Relaxed structures from a DFT study of the fcc Ir(111) / 6.9 C atoms per nm² / fcc Ir(111) junction

They can include metastable forms and reference structures, such as a clean host or a free molecule. Learned potentials proposed many of the starting structures, and made any amorphous part.

One of the parted halves (CIr45), relaxed in r2SCAN with the first 18 atoms held:
46
Lattice="8.1564 0 0 -4.0782 7.0637 0 0 0 34" pbc="T T F"
Ir 0 1.57 6.5
Ir 2.719 1.57 6.5
Ir 5.438 1.57 6.5
Ir -1.359 3.924 6.5
Ir 1.359 3.924 6.5
Ir 4.078 3.924 6.5
Ir -2.719 6.279 6.5
Ir 0 6.279 6.5
Ir 2.719 6.279 6.5
Ir 1.359 0.785 8.72
Ir 4.078 0.785 8.72
Ir 6.797 0.785 8.72
Ir 0 3.139 8.72
Ir 2.719 3.139 8.72
Ir 5.438 3.139 8.72
Ir -1.359 5.494 8.72
Ir 1.359 5.494 8.72
Ir 4.078 5.494 8.72
Ir -0.001 0.004 10.927
Ir 4.077 2.348 10.926
Ir -1.356 2.351 10.927
Ir 1.355 2.352 10.927
Ir -2.713 4.712 10.926
Ir -0.001 4.711 10.926
Ir 2.712 4.711 10.926
Ir -1.358 7.062 10.926
Ir 1.356 7.062 10.926
Ir -0.002 1.568 13.138
Ir 5.43 1.582 13.15
Ir 4.077 3.923 13.1
Ir -0.002 6.278 13.13
Ir 2.726 6.266 13.15
Ir 2.724 1.583 13.151
Ir -1.375 3.923 13.15
Ir 1.374 3.921 13.151
Ir -2.727 6.265 13.15
Ir 4.074 0.733 15.304
Ir 1.357 0.782 15.329
Ir 6.79 0.78 15.328
Ir -0.004 3.138 15.329
Ir -1.323 5.515 15.304
Ir 1.313 5.516 15.305
Ir 2.645 3.097 15.386
Ir 5.501 3.098 15.385
Ir 4.075 5.57 15.385
C 4.073 3.921 16.386

One of the parted halves (C3Ir45), relaxed in r2SCAN with the first 18 atoms held:
48
Lattice="8.1564 0 0 -4.0782 7.0637 0 0 0 34" pbc="T T F"
Ir 1.364 0.783 24.79
Ir 4.083 0.783 24.79
Ir 6.802 0.783 24.79
Ir 0.005 3.137 24.79
Ir 2.724 3.137 24.79
Ir 5.443 3.137 24.79
Ir -1.354 5.492 24.79
Ir 1.364 5.492 24.79
Ir 4.083 5.492 24.79
Ir -1.354 2.352 27.01
Ir 1.364 2.352 27.01
Ir 4.083 2.352 27.01
Ir -2.714 4.707 27.01
Ir 0.005 4.707 27.01
Ir 2.724 4.707 27.01
Ir -4.073 7.062 27.01
Ir -1.354 7.062 27.01
Ir 1.364 7.062 27.01
C 5.449 0 17.045
C 1.373 2.354 17.045
C -2.707 4.71 17.045
Ir 1.368 0.754 18.128
Ir 4.062 0.798 18.128
Ir 6.836 0.801 18.126
Ir 5.446 3.108 18.128
Ir -0.017 3.152 18.128
Ir 2.758 3.155 18.126
Ir -1.321 5.51 18.126
Ir 1.368 5.463 18.128
Ir 4.061 5.507 18.128
Ir -1.351 2.352 20.351
Ir 1.368 2.354 20.426
Ir 4.086 2.354 20.351
Ir -2.71 4.708 20.426
Ir 0.007 4.708 20.351
Ir 2.727 4.706 20.351
Ir -4.071 7.063 20.351
Ir -1.351 7.062 20.351
Ir 1.368 7.063 20.426
Ir 0.011 1.571 22.589
Ir 2.723 1.572 22.588
Ir 5.445 1.564 22.589
Ir -1.356 3.926 22.589
Ir 1.367 3.919 22.589
Ir 4.09 3.926 22.589
Ir -2.711 6.274 22.588
Ir 0.012 6.28 22.589
Ir 2.723 6.28 22.588
